Relaxed surfaces of Al2Co (Fm-3m)

Miller indices refer to the conventional cell with roughly a = 5.6 Å. A slab's termination, or an adsorbate's site, needn't be the most stable one. Unless it was free, the lattice is the bulk crystal's, which may come from another functional.

A (111) slab (10 Al and 5 Co atoms), relaxed in r2SCAN:
15
Lattice="3.9694 0 0 -1.9847 3.4376 0 0 0 28.6044" pbc="T T F"
Al 1.985 1.146 7.231
Co 0 0 7.84
Al 0 2.292 8.647
Al 0 0 10.23
Co 0 2.292 11.064
Al 1.985 1.146 11.867
Al 0 2.292 13.49
Co 1.985 1.146 14.302
Al 0 0 15.115
Al 1.985 1.146 16.737
Co 0 0 17.54
Al 0 2.292 18.374
Al 0 0 19.958
Co 0 2.292 20.764
Al 1.985 1.146 21.373

A (110) slab (16 Al and 8 Co atoms), relaxed in r2SCAN:
24
Lattice="3.9694 0 0 0 5.6136 0 0 0 27.9128" pbc="T T F"
Co 0 0 7.014
Al 1.985 1.336 7.112
Al 1.985 4.278 7.112
Co 1.985 2.807 8.945
Al 0 1.37 8.994
Al 0 4.244 8.994
Co 0 0 11.011
Al 1.985 1.411 10.96
Al 1.985 4.203 10.96
Al 0 1.411 12.965
Co 1.985 2.807 12.969
Al 0 4.202 12.965
Co 0 0 14.944
Al 1.985 1.395 14.948
Al 1.985 4.218 14.948
Co 1.985 2.807 16.902
Al 0 1.396 16.953
Al 0 4.218 16.953
Al 1.985 1.437 18.918
Al 1.985 4.176 18.918
Co 0 0 18.968
Al 0 1.471 20.8
Al 0 4.142 20.8
Co 1.985 2.807 20.899

A (311) slab (36 Al and 18 Co atoms), relaxed in r2SCAN:
54
Lattice="3.9694 0 0 0 13.1649 0 0 0 29.2529" pbc="T T F"
Co 0 0.76 7.332
Al 1.985 2.27 7.456
Al 0 11.391 7.701
Al 0 5.65 8.432
Al 1.985 12.894 8.351
Co 0 3.322 8.477
Co 1.985 10.398 8.611
Al 1.985 7.95 9.155
Al 0 1.225 9.537
Al 0 9.675 9.843
Al 1.985 3.125 9.967
Co 0 7.174 10.14
Co 1.985 0.654 10.652
Al 0 4.73 10.848
Al 1.985 11.392 10.763
Al 1.985 6.541 11.518
Al 0 13.064 11.84
Co 1.985 4.166 12.104
Co 0 10.705 12.093
Al 0 8.301 12.315
Al 1.985 1.833 12.681
Al 0 3.589 13.364
Al 1.985 10.208 13.36
Co 1.985 7.831 13.672
Co 0 1.151 13.859
Al 1.985 5.468 14.121
Al 0 11.896 14.299
Al 0 7.253 14.954
Al 1.985 0.516 15.132
Co 0 4.833 15.394
Co 1.985 11.318 15.58
Al 0 2.395 15.889
Al 1.985 8.941 15.893
Al 1.985 4.151 16.572
Al 0 10.848 16.938
Co 1.985 1.819 17.149
Co 0 8.444 17.16
Al 0 6.085 17.413
Al 1.985 12.609 17.735
Al 0 1.254 18.405
Al 1.985 7.757 18.49
Co 1.985 5.33 18.601
Co 0 11.975 19.113
Al 1.985 2.859 19.286
Al 0 9.474 19.41
Al 0 4.759 19.716
Al 1.985 11.199 20.098
Co 1.985 8.751 20.642
Al 0 0.334 20.821
Co 0 2.662 20.776
Al 1.985 6.255 20.901
Al 0 7.758 21.552
Al 1.985 3.714 21.797
Co 0 5.224 21.921

A (331) slab (20 Al and 10 Co atoms), relaxed in r2SCAN:
30
Lattice="3.9694 0 0 1.9847 8.6511 0 0 0 26.2545" pbc="T T F"
Al 1.985 1.324 7.17
Co 3.969 0.014 7.318
Al 3.969 7.358 7.725
Al 3.969 4.47 8.433
Co 1.985 3.159 8.66
Al 3.969 1.774 8.945
Al 1.985 7.785 9.562
Co 3.969 6.367 9.846
Al 1.985 5.028 10.249
Al 1.985 2.291 10.865
Co 3.969 0.934 11.229
Al 3.969 8.183 11.482
Al 3.969 5.482 12.14
Co 1.985 4.102 12.494
Al 3.969 2.765 12.82
Al 1.985 8.618 13.434
Co 3.969 7.281 13.76
Al 1.985 5.901 14.115
Al 1.985 3.2 14.772
Co 3.969 1.798 15.026
Al 1.985 0.441 15.39
Al 3.969 6.355 16.006
Co 1.985 5.016 16.409
Al 3.969 3.598 16.692
Al 3.969 0.958 17.31
Co 3.969 8.224 17.594
Al 1.985 6.913 17.822
Al 1.985 4.025 18.529
Co 3.969 2.718 18.937
Al 1.985 1.408 19.084
